Relaxed structures: Ti3TaMo8

Films of Ti3TaMo8 with (001) faces were cut to different thicknesses. Each has the bulk's composition, and bare surfaces. Indices refer to the conventional cell of the ordered crystal (Immm). On the tetragonal axes of the simpler crystal in which Ti and Ta aren't told apart, (001) is of the type {001}. The in-plane lattice was held at the bulk's, and all atoms relaxed.

Ti3TaMo8 (Immm), relaxed in PBEsol (our DFT code):
{"group": "Immm", "cell": {"a": 4.417, "b": 8.84, "c": 9.522}, "sites": [["Mo", "4i", 0, 0, 0.3275], ["Mo", "4j", 0, 0.5, 0.3291], ["Mo", "8l", 0, 0.2499, 0.1728], ["Ta", "2d", 0, 0.5, 0], ["Ti", "2a", 0, 0, 0], ["Ti", "4h", 0, 0.2517, 0.5]]}

Ti3TaMo8 (Immm), relaxed in SG4 (VASP):
{"group": "Immm", "cell": {"a": 4.42, "b": 8.848, "c": 9.534}, "sites": [["Mo", "4i", 0, 0, 0.3274], ["Mo", "4j", 0, 0.5, 0.3289], ["Mo", "8l", 0, 0.2499, 0.1729], ["Ta", "2d", 0, 0.5, 0], ["Ti", "2a", 0, 0, 0], ["Ti", "4h", 0, 0.2516, 0.5]]}

The (001) surface of Ti3TaMo8 (Immm), 4.8 Å film, relaxed in r2SCAN (our DFT code):
12
Lattice="4.4454 0 0 0 8.9037 0 0 0 16.2901" pbc="T T F"
Mo 0 4.452 6.614
Mo 2.223 2.521 6.676
Mo 2.223 6.383 6.676
Mo 0 0 6.816
Ta 2.223 0 8.145
Ti 0 2.31 8.145
Ti 2.223 4.452 8.145
Ti 0 6.594 8.145
Mo 0 0 9.474
Mo 2.223 2.521 9.614
Mo 2.223 6.383 9.614
Mo 0 4.452 9.676

The (001) surface of Ti3TaMo8 (Immm), 4.8 Å film, relaxed in PBEsol (our DFT code):
12
Lattice="4.4166 0 0 0 8.84 0 0 0 16.2901" pbc="T T F"
Mo 2.208 2.447 6.72
Mo 0 4.42 6.654
Mo 2.208 6.393 6.72
Mo 0 0 6.802
Ta 2.208 0 8.145
Ti 0 2.274 8.145
Ti 2.208 4.42 8.145
Ti 0 6.566 8.145
Mo 0 0 9.488
Mo 2.208 2.447 9.57
Mo 0 4.42 9.636
Mo 2.208 6.393 9.57

The (001) surface of Ti3TaMo8 (Immm), 4.8 Å film, relaxed in SG4 (VASP):
12
Lattice="4.4192 0 0 0 8.8471 0 0 0 16.2901" pbc="T T F"
Mo 2.21 2.448 6.714
Mo 0 4.424 6.652
Mo 2.21 6.399 6.714
Mo 0 0 6.796
Ta 2.21 0 8.145
Ti 0 2.274 8.145
Ti 2.21 4.424 8.145
Ti 0 6.573 8.145
Mo 0 0 9.494
Mo 2.21 2.448 9.577
Mo 0 4.424 9.638
Mo 2.21 6.399 9.577

The (001) surface of Ti3TaMo8 (Immm), 9.5 Å film, relaxed in r2SCAN (our DFT code):
24
Lattice="4.4454 0 0 0 8.9037 0 0 0 21.0504" pbc="T T F"
Mo 0 0 6.63
Mo 2.223 2.773 6.579
Mo 0 4.452 6.551
Mo 2.223 6.131 6.579
Ta 2.223 0 7.998
Ti 0 2.225 8.079
Ti 0 6.679 8.079
Ti 2.223 4.452 8.355
Mo 0 0 9.678
Mo 2.223 2.218 9.79
Mo 2.223 6.686 9.79
Mo 0 4.452 9.855
Mo 2.223 0 11.196
Mo 0 2.234 11.26
Mo 0 6.67 11.26
Mo 2.223 4.452 11.373
Ti 0 0 12.696
Ti 2.223 2.227 12.972
Ti 2.223 6.676 12.972
Ta 0 4.452 13.052
Mo 2.223 4.452 14.421
Mo 2.223 0 14.499
Mo 0 1.679 14.471
Mo 0 7.225 14.471

The (001) surface of Ti3TaMo8 (Immm), 9.5 Å film, relaxed in PBEsol (our DFT code):
24
Lattice="4.4166 0 0 0 8.84 0 0 0 21.0504" pbc="T T F"
Mo 2.208 2.728 6.63
Mo 0 4.42 6.6
Mo 2.208 6.112 6.63
Mo 0 0 6.669
Ta 2.208 0 8.017
Ti 0 2.213 8.104
Ti 0 6.627 8.104
Ti 2.208 4.42 8.378
Mo 0 0 9.673
Mo 2.208 2.205 9.786
Mo 2.208 6.635 9.786
Mo 0 4.42 9.856
Mo 2.208 0 11.194
Mo 0 2.215 11.264
Mo 0 6.625 11.264
Mo 2.208 4.42 11.378
Ti 0 0 12.672
Ti 2.208 2.207 12.946
Ti 2.208 6.633 12.946
Ta 0 4.42 13.033
Mo 0 1.692 14.42
Mo 2.208 4.42 14.381
Mo 0 7.148 14.42
Mo 2.208 0 14.451

The (001) surface of Ti3TaMo8 (Immm), 9.5 Å film, relaxed in SG4 (VASP):
24
Lattice="4.4192 0 0 0 8.8471 0 0 0 21.0504" pbc="T T F"
Mo 2.21 2.725 6.62
Mo 0 4.424 6.591
Mo 2.21 6.122 6.62
Mo 0 0 6.656
Ta 2.21 0 8.016
Ti 0 2.214 8.102
Ti 0 6.633 8.102
Ti 2.21 4.424 8.373
Mo 0 0 9.674
Mo 2.21 2.207 9.785
Mo 2.21 6.64 9.785
Mo 0 4.424 9.853
Mo 2.21 0 11.198
Mo 0 2.216 11.266
Mo 0 6.631 11.266
Mo 2.21 4.424 11.376
Ti 0 0 12.678
Ti 2.21 2.209 12.948
Ti 2.21 6.638 12.948
Ta 0 4.424 13.034
Mo 0 1.698 14.43
Mo 2.21 4.424 14.394
Mo 0 7.149 14.43
Mo 2.21 0 14.46

The (001) surface of Ti3TaMo8 (Immm), 14.3 Å film, relaxed in r2SCAN (our DFT code):
36
Lattice="4.4454 0 0 0 8.9037 0 0 0 25.8108" pbc="T T F"
Mo 2.223 2.771 6.529
Mo 0 4.452 6.511
Mo 2.223 6.133 6.529
Mo 0 0 6.616
Ta 2.223 0 8.011
Ti 0 2.209 8.058
Ti 0 6.695 8.058
Ti 2.223 4.452 8.296
Mo 0 0 9.721
Mo 2.223 2.213 9.767
Mo 0 4.452 9.785
Mo 2.223 6.691 9.767
Mo 2.223 0 11.241
Mo 0 2.215 11.241
Mo 0 6.689 11.241
Mo 2.223 4.452 11.283
Ti 0 0 12.905
Ti 2.223 2.2 12.905
Ta 0 4.452 12.905
Ti 2.223 6.704 12.905
Mo 2.223 4.452 14.527
Mo 2.223 0 14.57
Mo 0 2.215 14.57
Mo 0 6.689 14.57
Mo 2.223 2.213 16.044
Mo 0 4.452 16.026
Mo 2.223 6.691 16.044
Mo 0 0 16.09
Ti 2.223 4.452 17.515
Ta 2.223 0 17.8
Ti 0 2.209 17.752
Ti 0 6.695 17.752
Mo 0 0 19.195
Mo 2.223 2.771 19.281
Mo 0 4.452 19.3
Mo 2.223 6.133 19.281

The (001) surface of Ti3TaMo8 (Immm), 14.3 Å film, relaxed in PBEsol (our DFT code):
36
Lattice="4.4166 0 0 0 8.84 0 0 0 25.8108" pbc="T T F"
Mo 2.208 2.716 6.615
Mo 0 4.42 6.59
Mo 2.208 6.124 6.615
Mo 0 0 6.686
Ta 2.208 0 8.054
Ti 0 2.2 8.112
Ti 0 6.64 8.112
Ti 2.208 4.42 8.344
Mo 0 0 9.742
Mo 2.208 2.201 9.788
Mo 0 4.42 9.809
Mo 2.208 6.639 9.788
Mo 2.208 0 11.269
Mo 0 2.196 11.269
Mo 2.208 4.42 11.314
Mo 0 6.645 11.269
Ti 0 0 12.905
Ti 2.208 2.18 12.905
Ta 0 4.42 12.905
Ti 2.208 6.66 12.905
Mo 2.208 0 14.541
Mo 0 2.196 14.541
Mo 2.208 4.42 14.497
Mo 0 6.645 14.541
Mo 2.208 2.201 16.023
Mo 0 4.42 16.001
Mo 2.208 6.639 16.023
Mo 0 0 16.069
Ti 2.208 4.42 17.467
Ti 0 2.2 17.699
Ti 0 6.64 17.699
Ta 2.208 0 17.756
Mo 0 0 19.125
Mo 2.208 2.716 19.196
Mo 0 4.42 19.221
Mo 2.208 6.124 19.196

The (001) surface of Ti3TaMo8 (Immm), 14.3 Å film, relaxed in SG4 (VASP):
36
Lattice="4.4192 0 0 0 8.8471 0 0 0 25.8108" pbc="T T F"
Mo 2.21 2.714 6.598
Mo 0 4.424 6.577
Mo 2.21 6.133 6.598
Mo 0 0 6.666
Ta 2.21 0 8.048
Ti 0 2.2 8.104
Ti 0 6.647 8.104
Ti 2.21 4.424 8.334
Mo 0 0 9.737
Mo 2.21 2.203 9.783
Mo 0 4.424 9.803
Mo 2.21 6.644 9.783
Mo 2.21 0 11.265
Mo 0 2.198 11.265
Mo 2.21 4.424 11.307
Mo 0 6.65 11.265
Ti 0 0 12.905
Ti 2.21 2.183 12.905
Ta 0 4.424 12.905
Ti 2.21 6.664 12.905
Mo 2.21 0 14.545
Mo 0 2.198 14.546
Mo 2.21 4.424 14.504
Mo 0 6.65 14.546
Mo 2.21 2.203 16.028
Mo 0 4.424 16.007
Mo 2.21 6.644 16.028
Mo 0 0 16.074
Ti 2.21 4.424 17.477
Ti 0 2.2 17.707
Ti 0 6.647 17.707
Ta 2.21 0 17.763
Mo 0 0 19.144
Mo 2.21 2.714 19.212
Mo 0 4.424 19.233
Mo 2.21 6.133 19.212
